Relaxed structures: Pnma Co2Si(101) on Pnma LaScO3(100)

3 cells of Co2Si(101) on 2 of LaScO3(100), with [10-1] along [010]; the film is strained by +3.3% and −4.6% in the plane and +1.0% along its normal. The learned potential PET-MAD placed the film on the substrate, for up to three pairs of terminations. DFT then relaxed up to 6 Å on each side of the interface, with the rest of the substrate held and the rest of the film rigid, and the same atoms of each slab alone.

The interface (72 Co, 28 La, 84 O, 28 Sc and 36 Si atoms), relaxed in r2SCAN+rVV10:
248
Lattice="0 8.0829 0 -11.3448 0 0 0 0 44.8" pbc="T T F"
O -7.626 0.116 6.71
O -1.954 0.116 6.71
O -7.626 3.926 6.707
O -1.954 3.926 6.707
O -10.838 2.023 7.34
O -5.166 2.023 7.34
La -8.394 6.065 7.426
La -2.721 6.065 7.426
Sc -5.84 0.099 7.647
Sc -0.168 0.099 7.647
Sc -5.842 3.946 7.645
Sc -0.17 3.946 7.645
La -8.54 2.026 7.737
La -2.867 2.026 7.737
O -6.074 6.064 7.725
O -0.401 6.064 7.725
O -9.709 4.442 8.742
O -4.037 4.442 8.742
O -9.71 7.681 8.743
O -4.037 7.681 8.743
O -6.786 0.4 9.361
O -1.114 0.4 9.361
O -6.789 3.637 9.359
O -1.117 3.637 9.359
La -11.245 6.063 10.187
La -5.573 6.063 10.187
O -9.069 2.022 10.259
O -3.396 2.022 10.259
Sc -8.537 0.011 10.449
Sc -2.865 0.011 10.449
Sc -8.537 4.032 10.45
Sc -2.865 4.032 10.45
O -7.968 6.063 10.581
O -2.295 6.063 10.581
La -5.725 2.022 10.761
La -0.053 2.022 10.761
O -10.188 4.469 11.647
O -4.516 4.469 11.647
O -10.188 7.655 11.647
O -4.516 7.655 11.647
O -7.352 0.427 12.179
O -1.679 0.427 12.179
O -7.352 3.614 12.179
O -1.679 3.614 12.179
La -8.571 6.062 13.106
La -2.898 6.062 13.106
O -10.781 2.021 13.172
O -5.108 2.021 13.172
Sc -5.672 0 13.359
Sc 0 0 13.359
Sc -5.672 4.041 13.359
Sc 0 4.041 13.359
O -6.236 6.062 13.547
O -0.564 6.062 13.547
La -8.446 2.021 13.613
La -2.774 2.021 13.613
O -9.665 4.469 14.54
O -3.993 4.469 14.54
O -9.665 7.655 14.54
O -3.993 7.655 14.54
O -6.829 0.427 15.072
O -1.157 0.427 15.072
O -6.829 3.614 15.072
O -1.157 3.614 15.072
La -11.283 6.062 15.999
La -5.61 6.062 15.999
O -9.073 2.021 16.065
O -3.4 2.021 16.065
Sc -8.509 0 16.253
Sc -2.836 0 16.253
Sc -8.509 4.041 16.253
Sc -2.836 4.041 16.253
O -7.944 6.062 16.44
O -2.272 6.062 16.44
La -5.735 2.021 16.506
La -0.062 2.021 16.506
O -10.188 4.469 17.433
O -4.516 4.469 17.433
O -10.188 7.655 17.433
O -4.516 7.655 17.433
O -7.352 0.427 17.965
O -1.679 0.427 17.965
O -7.352 3.614 17.965
O -1.679 3.614 17.965
La -8.571 6.062 18.892
La -2.898 6.062 18.892
O -10.781 2.021 18.958
O -5.108 2.021 18.958
Sc -5.672 0 19.145
Sc 0 0 19.145
Sc -5.672 4.041 19.145
Sc 0 4.041 19.145
O -6.236 6.062 19.333
O -0.564 6.062 19.333
La -8.446 2.021 19.399
La -2.774 2.021 19.399
O -9.665 4.469 20.326
O -3.993 4.469 20.326
O -9.665 7.655 20.326
O -3.993 7.655 20.326
O -6.829 0.441 20.834
O -1.161 0.408 20.845
O -6.823 3.627 20.844
O -1.15 3.656 20.858
O -9.028 2.03 21.84
La -11.309 6.053 21.829
O -3.32 2.032 21.904
La -5.606 6.054 21.883
Sc -8.497 -0.001 21.989
Sc -8.493 4.041 21.985
Sc -2.827 4.069 22.026
Sc -2.831 8.062 22.021
O -7.971 6.061 22.124
La -5.71 2.041 22.245
La -0.034 2.032 22.224
O -2.333 6.066 22.237
O -10.145 4.423 23.214
O -10.175 7.689 23.151
O -4.544 7.827 23.161
O -4.47 4.36 23.257
O -7.418 0.383 23.724
O -1.675 0.365 23.761
O -7.384 3.742 23.779
O -1.675 3.699 23.798
O -10.843 2.026 24.539
La -8.529 5.962 24.534
O -5.35 2.051 24.614
O -6.166 6.069 24.597
O -0.435 6.06 24.732
La -3.011 2.026 24.848
La -2.769 5.989 24.762
Sc -11.29 8.068 24.809
Sc -5.763 8.055 24.811
Sc -11.285 4.063 24.921
Sc -5.652 4.122 24.99
La -8.518 2.083 25.053
O -9.447 7.921 25.916
O -3.955 7.871 25.922
O -3.816 4.203 26.042
O -9.543 4.212 26.057
Si -4.692 7.172 27.334
Si -8.625 7.256 27.304
Si -0.973 7.123 27.431
Co -10.551 0.684 27.504
Co -2.786 0.702 27.481
Co -6.689 0.639 27.645
Co -10.393 3.313 27.595
Co -2.909 3.3 27.553
Co -8.68 5 27.632
Si -0.977 2.145 27.727
Co -4.642 4.951 27.671
Co -6.67 3.349 27.829
Co -0.997 4.919 27.826
Si -4.844 2.029 27.902
Si -8.508 2.017 28.064
Co -6.665 6.482 28.185
Co -10.447 6.617 28.543
Co -2.856 6.609 28.51
Co -8.587 0.148 29.289
Co -4.739 0.19 29.25
Co -0.983 0.251 29.276
Si -10.429 4.605 29.445
Si -2.891 4.597 29.432
Co -10.433 1.817 29.639
Co -2.88 1.821 29.607
Si -6.655 4.693 29.559
Co -6.668 1.756 29.742
Co -4.796 3.432 29.725
Co -0.985 3.417 29.712
Co -8.526 3.463 29.77
Co -8.528 5.928 29.974
Co -4.784 5.933 29.963
Co -0.988 5.922 30.009
Si -6.653 7.56 30.266
Si -10.457 7.704 30.447
Si -2.874 7.704 30.422
Si -8.563 1.701 31.141
Si -4.755 1.707 31.134
Si -0.994 1.716 31.141
Co -2.881 3.384 31.449
Co -10.447 3.387 31.465
Co -6.654 3.377 31.505
Co -10.431 5.877 31.767
Co -6.655 5.886 31.772
Co -2.894 5.88 31.76
Co -8.541 7.578 31.762
Co -4.777 7.583 31.751
Co -0.996 7.579 31.768
Si -8.547 4.634 31.913
Si -4.77 4.631 31.901
Si -0.992 4.633 31.912
Co -10.447 1.096 32.289
Co -6.659 1.075 32.28
Co -2.88 1.096 32.288
Co -8.552 2.74 33.173
Co -4.77 2.74 33.173
Co -0.989 2.74 33.173
Si -10.442 7.286 33.578
Si -6.661 7.286 33.578
Si -2.879 7.286 33.578
Co -10.444 4.335 33.727
Co -6.662 4.335 33.727
Co -2.881 4.335 33.727
Co -8.552 6.038 33.692
Co -4.77 6.038 33.692
Co -0.989 6.038 33.692
Co -8.553 0.458 33.975
Co -4.771 0.458 33.975
Co -0.989 0.458 33.975
Si -10.442 2.138 34.299
Si -6.661 2.138 34.299
Si -2.879 2.138 34.299
Si -8.552 4.296 35.117
Si -4.77 4.296 35.117
Si -0.989 4.296 35.117
Co -10.441 5.966 35.498
Co -6.66 5.966 35.498
Co -2.878 5.966 35.498
Co -10.443 0.421 35.739
Co -6.662 0.421 35.739
Co -2.88 0.421 35.739
Co -8.551 2.073 35.725
Co -4.769 2.073 35.725
Co -0.987 2.073 35.725
Si -8.551 7.209 35.842
Si -4.769 7.209 35.842
Si -0.988 7.209 35.842
Co -10.442 3.583 36.22
Co -6.661 3.583 36.22
Co -2.879 3.583 36.22
Co -8.553 5.35 37.148
Co -4.771 5.35 37.148
Co -0.989 5.35 37.148
Co -8.55 0.499 37.566
Co -4.769 0.499 37.566
Co -0.987 0.499 37.566
Co -10.443 7.015 37.621
Co -6.662 7.015 37.621
Co -2.88 7.015 37.621
Si -10.442 1.718 37.701
Si -6.66 1.718 37.701
Si -2.879 1.718 37.701
Co -8.553 3.069 37.86
Co -4.771 3.069 37.86
Co -0.99 3.069 37.86
Si -10.443 4.725 38.153
Si -6.662 4.725 38.153
Si -2.88 4.725 38.153

The strained slab of Pnma Co2Si(101) alone (72 Co and 36 Si atoms), relaxed in r2SCAN+rVV10:
108
Lattice="0 8.0829 0 -11.3448 0 0 0 0 24" pbc="T T F"
Si -8.565 7.218 6.563
Si -4.783 7.218 6.563
Si -1.002 7.218 6.563
Co -10.455 0.808 6.857
Co -6.674 0.808 6.857
Co -2.892 0.808 6.857
Si -8.565 2.147 6.967
Si -4.783 2.147 6.967
Si -1.001 2.147 6.967
Co -10.455 3.376 7.137
Co -6.674 3.376 7.137
Co -2.892 3.376 7.137
Co -8.565 4.93 7.092
Co -4.783 4.93 7.092
Co -1.001 4.93 7.092
Co -10.456 6.624 7.577
Co -6.674 6.624 7.577
Co -2.892 6.624 7.577
Co -8.565 0.27 8.514
Co -4.783 0.27 8.514
Co -1.001 0.27 8.514
Si -10.455 4.737 8.849
Si -6.674 4.737 8.849
Si -2.892 4.737 8.849
Co -10.455 1.796 8.989
Co -6.674 1.796 8.989
Co -2.892 1.796 8.989
Co -8.565 3.451 8.994
Co -4.783 3.451 8.994
Co -1.001 3.451 8.994
Co -8.565 5.998 9.228
Co -4.783 5.998 9.229
Co -1.001 5.998 9.229
Si -10.455 7.649 9.6
Si -6.674 7.649 9.6
Si -2.892 7.649 9.6
Si -8.565 1.728 10.414
Si -4.783 1.728 10.414
Si -1.001 1.728 10.414
Co -10.455 3.397 10.75
Co -6.674 3.397 10.75
Co -2.892 3.397 10.75
Co -10.455 5.908 11.037
Co -6.674 5.908 11.037
Co -2.892 5.908 11.037
Co -8.565 7.605 11.017
Co -4.783 7.605 11.017
Co -1.001 7.605 11.017
Si -8.565 4.66 11.161
Si -4.783 4.66 11.161
Si -1.001 4.66 11.161
Co -10.455 1.1 11.552
Co -6.674 1.1 11.552
Co -2.892 1.1 11.552
Co -8.564 2.767 12.438
Co -4.783 2.767 12.438
Co -1.001 2.767 12.438
Si -10.455 7.312 12.843
Si -6.673 7.312 12.843
Si -2.891 7.312 12.843
Co -10.456 4.361 12.992
Co -6.675 4.361 12.992
Co -2.893 4.361 12.992
Co -8.564 6.064 12.956
Co -4.783 6.064 12.956
Co -1.001 6.064 12.956
Co -8.565 0.484 13.239
Co -4.784 0.484 13.239
Co -1.002 0.484 13.239
Si -10.455 2.164 13.564
Si -6.673 2.164 13.564
Si -2.892 2.164 13.564
Si -8.564 4.323 14.381
Si -4.783 4.323 14.381
Si -1.001 4.323 14.381
Co -10.454 5.992 14.762
Co -6.672 5.992 14.762
Co -2.89 5.992 14.762
Co -10.456 0.448 15.004
Co -6.674 0.448 15.004
Co -2.892 0.448 15.004
Co -8.563 2.099 14.989
Co -4.781 2.099 14.989
Co -1 2.099 14.989
Si -8.564 7.235 15.107
Si -4.782 7.235 15.107
Si -1 7.235 15.107
Co -10.455 3.61 15.485
Co -6.673 3.61 15.485
Co -2.891 3.61 15.485
Co -8.565 5.377 16.413
Co -4.784 5.377 16.413
Co -1.002 5.377 16.413
Co -8.563 0.526 16.83
Co -4.781 0.526 16.83
Co -1 0.526 16.83
Co -10.456 7.042 16.886
Co -6.674 7.042 16.886
Co -2.892 7.042 16.886
Si -10.454 1.744 16.966
Si -6.673 1.744 16.966
Si -2.891 1.744 16.966
Co -8.565 3.095 17.125
Co -4.784 3.095 17.125
Co -1.002 3.095 17.125
Si -10.456 4.752 17.418
Si -6.674 4.752 17.418
Si -2.893 4.752 17.418

The interface (72 Co, 28 La, 84 O, 28 Sc and 36 Si atoms), relaxed in r2SCAN+rVV10:
248
Lattice="0 8.0829 0 -11.3448 0 0 0 0 44.8" pbc="T T F"
O -7.626 0.116 6.855
O -1.954 0.116 6.855
O -7.626 3.926 6.852
O -1.954 3.926 6.852
O -10.838 2.023 7.485
O -5.166 2.023 7.485
La -8.394 6.065 7.571
La -2.721 6.065 7.571
Sc -5.84 0.099 7.792
Sc -0.168 0.099 7.792
Sc -5.842 3.946 7.791
Sc -0.17 3.946 7.791
La -8.54 2.026 7.883
La -2.867 2.026 7.883
O -6.074 6.064 7.87
O -0.401 6.064 7.87
O -9.709 4.442 8.888
O -4.037 4.442 8.888
O -9.71 7.681 8.889
O -4.037 7.681 8.889
O -6.786 0.4 9.506
O -1.114 0.4 9.506
O -6.789 3.637 9.505
O -1.117 3.637 9.505
La -11.245 6.063 10.332
La -5.573 6.063 10.332
O -9.069 2.022 10.405
O -3.396 2.022 10.405
Sc -8.537 0.011 10.594
Sc -2.865 0.011 10.594
Sc -8.537 4.032 10.595
Sc -2.865 4.032 10.595
O -7.968 6.063 10.726
O -2.295 6.063 10.726
La -5.725 2.022 10.906
La -0.053 2.022 10.906
O -10.188 4.469 11.792
O -4.516 4.469 11.792
O -10.188 7.655 11.792
O -4.516 7.655 11.792
O -7.352 0.427 12.324
O -1.679 0.427 12.324
O -7.352 3.614 12.324
O -1.679 3.614 12.324
O -10.781 2.021 13.317
O -5.108 2.021 13.317
La -8.571 6.062 13.251
La -2.898 6.062 13.251
Sc -5.672 0 13.505
Sc 0 0 13.505
Sc -5.672 4.041 13.505
Sc 0 4.041 13.505
O -6.236 6.062 13.693
O -0.564 6.062 13.693
La -8.446 2.021 13.758
La -2.774 2.021 13.758
O -9.665 4.469 14.685
O -3.993 4.469 14.685
O -9.665 7.655 14.685
O -3.993 7.655 14.685
O -6.829 0.427 15.217
O -1.157 0.427 15.217
O -6.829 3.614 15.217
O -1.157 3.614 15.217
La -11.283 6.062 16.144
La -5.61 6.062 16.144
O -9.073 2.021 16.21
O -3.4 2.021 16.21
Sc -8.509 0 16.398
Sc -2.836 0 16.398
Sc -8.509 4.041 16.398
Sc -2.836 4.041 16.398
O -7.944 6.062 16.585
O -2.272 6.062 16.585
La -5.735 2.021 16.651
La -0.062 2.021 16.651
O -10.188 4.469 17.578
O -4.516 4.469 17.578
O -10.188 7.655 17.578
O -4.516 7.655 17.578
O -7.352 0.427 18.11
O -1.679 0.427 18.11
O -7.352 3.614 18.11
O -1.679 3.614 18.11
La -8.571 6.062 19.037
La -2.898 6.062 19.037
O -10.781 2.021 19.103
O -5.108 2.021 19.103
Sc -5.672 0 19.291
Sc 0 0 19.291
Sc -5.672 4.041 19.291
Sc 0 4.041 19.291
La -8.446 2.021 19.544
La -2.774 2.021 19.544
O -6.236 6.062 19.479
O -0.564 6.062 19.479
O -9.665 4.469 20.471
O -3.993 4.469 20.471
O -9.665 7.655 20.471
O -3.993 7.655 20.471
O -6.839 0.425 20.983
O -1.161 0.42 20.964
O -6.836 3.62 20.999
O -1.155 3.632 20.981
La -11.269 6.079 21.916
O -9.029 2.03 22.019
La -5.634 6.072 22.044
O -3.31 2.029 22.083
Sc -2.812 4.082 22.15
Sc -2.821 8.048 22.133
Sc -8.498 4.052 22.172
Sc -8.505 8.073 22.168
O -7.983 6.061 22.279
O -2.286 6.067 22.344
La -5.731 2.005 22.401
La -0.036 2.02 22.368
O -10.197 7.661 23.329
O -4.494 7.8 23.325
O -4.45 4.362 23.388
O -10.18 4.525 23.402
O -1.63 0.325 23.846
O -7.36 0.334 23.873
O -7.366 3.724 23.927
O -1.645 3.751 23.907
O -10.844 2.069 24.673
O -6.13 6.053 24.714
O -5.349 2.035 24.77
La -8.528 6.022 24.76
La -2.993 1.954 24.882
La -2.816 6.083 24.857
Sc -11.297 0.059 25.047
Sc -5.621 4.121 25.05
Sc -0.009 4.072 25.067
Sc -5.682 8.019 25.068
La -8.498 1.987 25.197
O -0.507 6.143 25.36
O -9.477 7.949 26
O -3.763 7.939 25.964
O -9.553 4.145 26.206
O -3.687 4.121 26.165
Co -0.807 6.7 27.255
Co -4.58 7.051 27.442
Co -8.454 7.158 27.413
Co -2.767 0.45 27.58
Si -10.303 3.276 27.615
Si -2.766 3.37 27.565
Co -10.322 0.421 27.671
Co -0.896 2.111 27.663
Si -6.553 3.155 27.71
Co -6.541 0.436 27.839
Co -8.341 4.575 27.8
Co -4.76 4.559 27.834
Co -4.626 2.029 27.914
Co -8.437 2.022 28.014
Co -0.864 4.504 28.065
Si -6.539 6.167 28.096
Si -2.705 6.222 28.348
Si -10.299 6.222 28.397
Si -0.891 0.3 28.991
Si -8.446 0.265 29.317
Si -4.619 0.29 29.253
Co -10.379 1.943 29.522
Co -2.723 1.938 29.48
Co -6.519 1.936 29.628
Co -10.319 4.445 29.748
Co -6.538 4.502 29.703
Co -2.769 4.452 29.737
Co -8.406 6.139 29.72
Co -4.643 6.139 29.724
Co -0.869 6.178 29.746
Si -4.643 3.23 29.884
Si -8.427 3.258 29.92
Si -0.878 3.205 29.972
Co -10.372 7.756 30.302
Co -2.723 7.758 30.308
Co -6.519 7.731 30.352
Co -0.873 1.29 31.147
Co -8.443 1.373 31.237
Co -4.626 1.357 31.231
Si -10.319 5.863 31.549
Si -2.758 5.861 31.543
Si -6.533 5.847 31.569
Co -10.346 2.922 31.721
Co -6.535 2.942 31.744
Co -2.733 2.92 31.711
Co -8.431 4.627 31.7
Co -4.642 4.611 31.683
Co -0.866 4.639 31.729
Co -8.432 7.121 31.982
Co -4.638 7.113 31.988
Co -0.866 7.113 32.01
Si -10.335 0.702 32.341
Si -6.534 0.716 32.342
Si -2.743 0.701 32.344
Si -8.429 2.888 33.144
Si -4.647 2.888 33.144
Si -0.866 2.888 33.144
Co -10.319 4.568 33.486
Co -6.537 4.568 33.486
Co -2.756 4.568 33.486
Co -8.428 0.679 33.742
Co -4.647 0.679 33.742
Co -0.865 0.679 33.742
Co -10.32 7.072 33.82
Co -6.539 7.072 33.82
Co -2.757 7.072 33.82
Si -8.429 5.822 33.908
Si -4.647 5.822 33.908
Si -0.865 5.822 33.908
Co -10.319 2.244 34.244
Co -6.538 2.244 34.244
Co -2.756 2.244 34.244
Co -8.429 3.959 35.151
Co -4.647 3.959 35.151
Co -0.865 3.959 35.151
Si -10.319 0.402 35.603
Si -6.537 0.402 35.603
Si -2.756 0.402 35.603
Co -8.429 7.212 35.7
Co -4.648 7.212 35.7
Co -0.866 7.212 35.7
Co -10.319 5.514 35.756
Co -6.537 5.514 35.756
Co -2.756 5.514 35.756
Co -8.428 1.662 35.943
Co -4.646 1.662 35.943
Co -0.865 1.662 35.943
Si -10.319 3.252 36.219
Si -6.537 3.252 36.219
Si -2.756 3.252 36.219
Si -8.428 5.706 37.398
Si -4.646 5.706 37.398
Si -0.865 5.706 37.398
Co -10.319 7.149 37.5
Co -6.537 7.149 37.5
Co -2.756 7.149 37.5
Co -8.428 3.334 37.626
Co -4.646 3.334 37.626
Co -0.865 3.334 37.626
Co -10.318 1.592 37.702
Co -6.536 1.592 37.702
Co -2.755 1.592 37.702
Si -8.427 0.364 37.878
Si -4.645 0.364 37.878
Si -0.864 0.364 37.878
Co -10.319 4.589 38
Co -6.538 4.589 38
Co -2.756 4.589 38

The strained slab of Pnma Co2Si(101) alone (72 Co and 36 Si atoms), relaxed in r2SCAN+rVV10:
108
Lattice="0 8.0829 0 -11.3448 0 0 0 0 24" pbc="T T F"
Co -8.441 7.147 6.716
Co -4.66 7.147 6.716
Co -0.878 7.147 6.716
Si -10.332 3.271 6.775
Si -6.551 3.271 6.775
Si -2.769 3.271 6.775
Co -10.332 0.27 7.114
Co -6.551 0.27 7.114
Co -2.769 0.27 7.114
Co -8.441 2.033 7.06
Co -4.66 2.033 7.06
Co -0.878 2.033 7.06
Co -8.441 4.544 7.223
Co -4.66 4.544 7.223
Co -0.878 4.544 7.223
Si -10.332 5.962 7.267
Si -6.551 5.962 7.267
Si -2.769 5.962 7.267
Si -8.441 0.357 8.524
Si -4.66 0.357 8.524
Si -0.878 0.357 8.524
Co -10.332 1.955 8.777
Co -6.551 1.955 8.777
Co -2.769 1.955 8.777
Co -10.332 4.503 9.032
Co -6.55 4.503 9.032
Co -2.769 4.503 9.032
Co -8.441 6.167 8.985
Co -4.66 6.167 8.985
Co -0.878 6.167 8.985
Si -8.441 3.237 9.127
Si -4.66 3.237 9.127
Si -0.878 3.237 9.127
Co -10.332 7.748 9.59
Co -6.551 7.748 9.59
Co -2.769 7.748 9.59
Co -8.441 1.391 10.49
Co -4.66 1.391 10.49
Co -0.878 1.391 10.49
Si -10.332 5.875 10.818
Si -6.55 5.875 10.818
Si -2.769 5.875 10.818
Co -8.441 4.633 10.941
Co -4.66 4.633 10.941
Co -0.878 4.633 10.941
Co -10.332 2.952 10.979
Co -6.55 2.952 10.979
Co -2.769 2.952 10.979
Co -8.441 7.137 11.255
Co -4.66 7.137 11.255
Co -0.878 7.137 11.255
Si -10.332 0.722 11.591
Si -6.55 0.722 11.591
Si -2.769 0.722 11.591
Si -8.441 2.908 12.399
Si -4.66 2.908 12.399
Si -0.878 2.908 12.399
Co -10.332 4.588 12.741
Co -6.55 4.588 12.741
Co -2.768 4.588 12.741
Co -8.441 0.699 12.997
Co -4.659 0.699 12.997
Co -0.878 0.699 12.997
Co -10.333 7.092 13.075
Co -6.551 7.092 13.075
Co -2.769 7.092 13.075
Si -8.441 5.843 13.163
Si -4.66 5.843 13.163
Si -0.878 5.843 13.163
Co -10.332 2.264 13.498
Co -6.55 2.264 13.498
Co -2.769 2.264 13.498
Co -8.441 3.979 14.406
Co -4.66 3.979 14.406
Co -0.878 3.979 14.406
Si -10.331 0.422 14.858
Si -6.55 0.422 14.858
Si -2.768 0.422 14.858
Co -10.332 5.535 15.011
Co -6.55 5.535 15.011
Co -2.768 5.535 15.011
Co -8.442 7.232 14.954
Co -4.66 7.232 14.954
Co -0.879 7.232 14.954
Co -8.441 1.683 15.197
Co -4.659 1.683 15.197
Co -0.877 1.683 15.197
Si -10.332 3.273 15.474
Si -6.55 3.273 15.474
Si -2.768 3.273 15.474
Si -8.441 5.726 16.653
Si -4.659 5.726 16.653
Si -0.877 5.726 16.653
Co -10.332 7.169 16.755
Co -6.55 7.169 16.755
Co -2.768 7.169 16.755
Co -8.441 3.354 16.881
Co -4.659 3.354 16.881
Co -0.877 3.354 16.881
Co -10.331 1.613 16.956
Co -6.549 1.613 16.956
Co -2.767 1.613 16.956
Si -8.44 0.384 17.133
Si -4.658 0.384 17.133
Si -0.876 0.384 17.133
Co -10.332 4.609 17.255
Co -6.55 4.609 17.255
Co -2.769 4.609 17.255

The interface (72 Co, 28 La, 84 O, 28 Sc and 36 Si atoms), relaxed in r2SCAN+rVV10:
248
Lattice="0 8.0829 0 -11.3448 0 0 0 0 46.08" pbc="T T F"
O -7.626 0.116 7.143
O -1.954 0.116 7.143
O -7.626 3.926 7.14
O -1.954 3.926 7.14
O -10.838 2.023 7.773
O -5.166 2.023 7.773
La -8.394 6.065 7.859
La -2.721 6.065 7.859
Sc -5.84 0.099 8.08
Sc -0.168 0.099 8.08
Sc -5.842 3.946 8.079
Sc -0.17 3.946 8.079
La -8.54 2.026 8.171
La -2.867 2.026 8.171
O -6.074 6.064 8.158
O -0.401 6.064 8.158
O -9.709 4.442 9.176
O -4.037 4.442 9.176
O -9.71 7.681 9.177
O -4.037 7.681 9.177
O -6.786 0.4 9.794
O -1.114 0.4 9.794
O -6.789 3.637 9.793
O -1.117 3.637 9.793
La -11.245 6.063 10.62
La -5.573 6.063 10.62
O -9.069 2.022 10.693
O -3.396 2.022 10.693
Sc -8.537 0.011 10.883
Sc -2.865 0.011 10.883
Sc -8.537 4.032 10.883
Sc -2.865 4.032 10.883
O -7.968 6.063 11.014
O -2.295 6.063 11.014
La -5.725 2.022 11.194
La -0.053 2.022 11.194
O -10.188 4.469 12.08
O -4.516 4.469 12.08
O -10.188 7.655 12.08
O -4.516 7.655 12.08
O -7.352 0.427 12.612
O -1.679 0.427 12.612
O -7.352 3.614 12.612
O -1.679 3.614 12.612
La -8.571 6.062 13.539
La -2.898 6.062 13.539
O -10.781 2.021 13.605
O -5.108 2.021 13.605
Sc -5.672 0 13.793
Sc 0 0 13.793
Sc -5.672 4.041 13.793
Sc 0 4.041 13.793
La -8.446 2.021 14.046
La -2.774 2.021 14.046
O -6.236 6.062 13.98
O -0.564 6.062 13.98
O -9.665 4.469 14.973
O -3.993 4.469 14.973
O -9.665 7.655 14.973
O -3.993 7.655 14.973
O -6.829 0.427 15.505
O -1.157 0.427 15.505
O -6.829 3.614 15.505
O -1.157 3.614 15.505
La -11.283 6.062 16.432
La -5.61 6.062 16.432
O -9.073 2.021 16.498
O -3.4 2.021 16.498
Sc -8.509 0 16.686
Sc -2.836 0 16.686
Sc -8.509 4.041 16.686
Sc -2.836 4.041 16.686
La -5.735 2.021 16.939
La -0.062 2.021 16.939
O -7.944 6.062 16.873
O -2.272 6.062 16.873
O -10.188 4.469 17.866
O -4.516 4.469 17.866
O -10.188 7.655 17.866
O -4.516 7.655 17.866
O -7.352 0.427 18.398
O -1.679 0.427 18.398
O -7.352 3.614 18.398
O -1.679 3.614 18.398
La -8.571 6.062 19.325
La -2.898 6.062 19.325
O -10.781 2.021 19.391
O -5.108 2.021 19.391
Sc -5.672 0 19.579
Sc 0 0 19.579
Sc -5.672 4.041 19.579
Sc 0 4.041 19.579
La -8.446 2.021 19.833
La -2.774 2.021 19.833
O -6.236 6.062 19.767
O -0.564 6.062 19.767
O -9.665 4.469 20.759
O -3.993 4.469 20.759
O -9.665 7.655 20.759
O -3.993 7.655 20.759
O -6.834 0.425 21.291
O -1.163 0.415 21.285
O -6.834 3.641 21.288
O -1.167 3.604 21.272
La -5.624 6.05 22.223
La -11.277 6.071 22.192
O -9.053 2.025 22.258
O -3.367 2.011 22.337
Sc -2.839 4.033 22.434
Sc -8.502 0.029 22.481
Sc -8.507 4.027 22.477
Sc -2.836 8.07 22.451
O -7.972 6.069 22.599
O -2.284 6.053 22.576
La -0.045 2.014 22.715
La -5.754 2.05 22.714
O -4.529 4.435 23.618
O -10.216 4.454 23.622
O -10.203 7.664 23.662
O -4.511 7.664 23.654
O -1.666 0.333 24.209
O -7.371 0.417 24.232
O -7.369 3.651 24.224
O -1.683 3.69 24.19
La -2.844 5.981 24.985
La -8.626 6.08 24.972
O -10.888 2.017 25.075
O -5.174 2.01 25.058
Sc -5.663 0.03 25.323
Sc -0.021 0.005 25.41
La -2.883 2.021 25.44
Sc -5.659 3.999 25.437
Sc -11.313 4.052 25.355
O -6.205 6.078 25.397
O -0.483 6.031 25.509
La -8.537 2.118 25.796
O -9.499 4.336 26.346
O -3.773 4.272 26.309
O -3.779 7.864 26.434
O -9.465 7.88 26.469
Si -6.49 6.165 27.209
Co -0.881 5.85 27.553
Co -8.493 5.41 27.844
Si -2.796 7.155 27.762
Co -7.861 7.884 27.8
Co -2.773 3.875 27.867
Co -4.545 5.396 27.856
Si -10.239 7.118 27.874
Co -6.565 3.843 27.989
Co -10.293 3.856 27.96
Co -5.072 7.875 27.994
Co -0.881 0.211 28.185
Si -6.506 1.638 28.236
Si -10.579 1.776 28.486
Si -2.558 1.798 28.529
Si -0.879 3.997 29.1
Si -4.661 3.803 29.335
Si -8.447 3.799 29.363
Co -2.681 5.59 29.53
Co -6.563 5.545 29.601
Co -10.38 5.593 29.582
Co -8.468 1.586 29.692
Co -4.645 1.618 29.754
Si -8.449 6.841 29.849
Co -10.356 0.004 29.922
Co -6.548 8.067 29.906
Co -2.833 8.066 29.862
Co -0.89 1.69 30.027
Si -4.67 6.761 29.973
Si -0.891 6.839 30.028
Co -6.552 3.192 30.417
Co -10.401 3.264 30.401
Co -2.72 3.285 30.385
Co -0.889 4.912 31.25
Co -4.659 4.931 31.291
Co -8.459 4.987 31.28
Co -8.464 0.089 31.738
Si -6.564 1.345 31.674
Si -10.332 1.397 31.697
Si -2.788 1.393 31.662
Co -4.655 0.107 31.772
Co -0.894 0.135 31.85
Co -10.374 6.514 31.818
Co -6.545 6.516 31.816
Co -2.764 6.51 31.799
Co -8.454 2.627 32.052
Co -4.667 2.621 32.071
Co -0.891 2.65 32.146
Si -10.344 4.309 32.432
Si -6.567 4.3 32.415
Si -2.772 4.305 32.436
Si -8.452 6.468 33.23
Si -4.67 6.468 33.23
Si -0.889 6.468 33.23
Co -10.343 0.054 33.558
Co -6.561 0.054 33.558
Co -2.78 0.054 33.558
Co -8.452 4.27 33.839
Co -4.67 4.27 33.839
Co -0.888 4.27 33.839
Co -10.343 2.567 33.881
Co -6.561 2.567 33.881
Co -2.78 2.567 33.881
Si -8.452 1.305 34
Si -4.67 1.305 34
Si -0.888 1.305 34
Co -10.342 5.843 34.38
Co -6.561 5.843 34.38
Co -2.779 5.843 34.38
Co -8.453 7.484 35.235
Co -4.671 7.484 35.235
Co -0.889 7.484 35.235
Si -10.343 3.973 35.689
Si -6.562 3.973 35.689
Si -2.78 3.973 35.689
Co -10.344 1.028 35.776
Co -6.562 1.028 35.776
Co -2.781 1.028 35.776
Co -8.454 2.733 35.777
Co -4.672 2.733 35.777
Co -0.89 2.733 35.777
Co -8.453 5.216 36.085
Co -4.671 5.216 36.085
Co -0.889 5.216 36.085
Si -10.343 6.877 36.406
Si -6.561 6.877 36.406
Si -2.78 6.877 36.406
Si -8.451 0.886 37.073
Si -4.67 0.886 37.073
Si -0.888 0.886 37.073
Co -10.344 2.6 37.603
Co -6.562 2.6 37.603
Co -2.78 2.6 37.603
Co -10.343 5.136 37.787
Co -6.562 5.136 37.787
Co -2.78 5.136 37.787
Co -8.452 6.822 37.818
Co -4.67 6.822 37.818
Co -0.889 6.822 37.818
Si -8.452 3.913 38.055
Si -4.67 3.913 38.055
Si -0.889 3.913 38.055
Co -10.342 0.257 38.204
Co -6.561 0.257 38.204
Co -2.779 0.257 38.204
Co -8.451 1.848 38.977
Co -4.67 1.848 38.977
Co -0.888 1.848 38.977
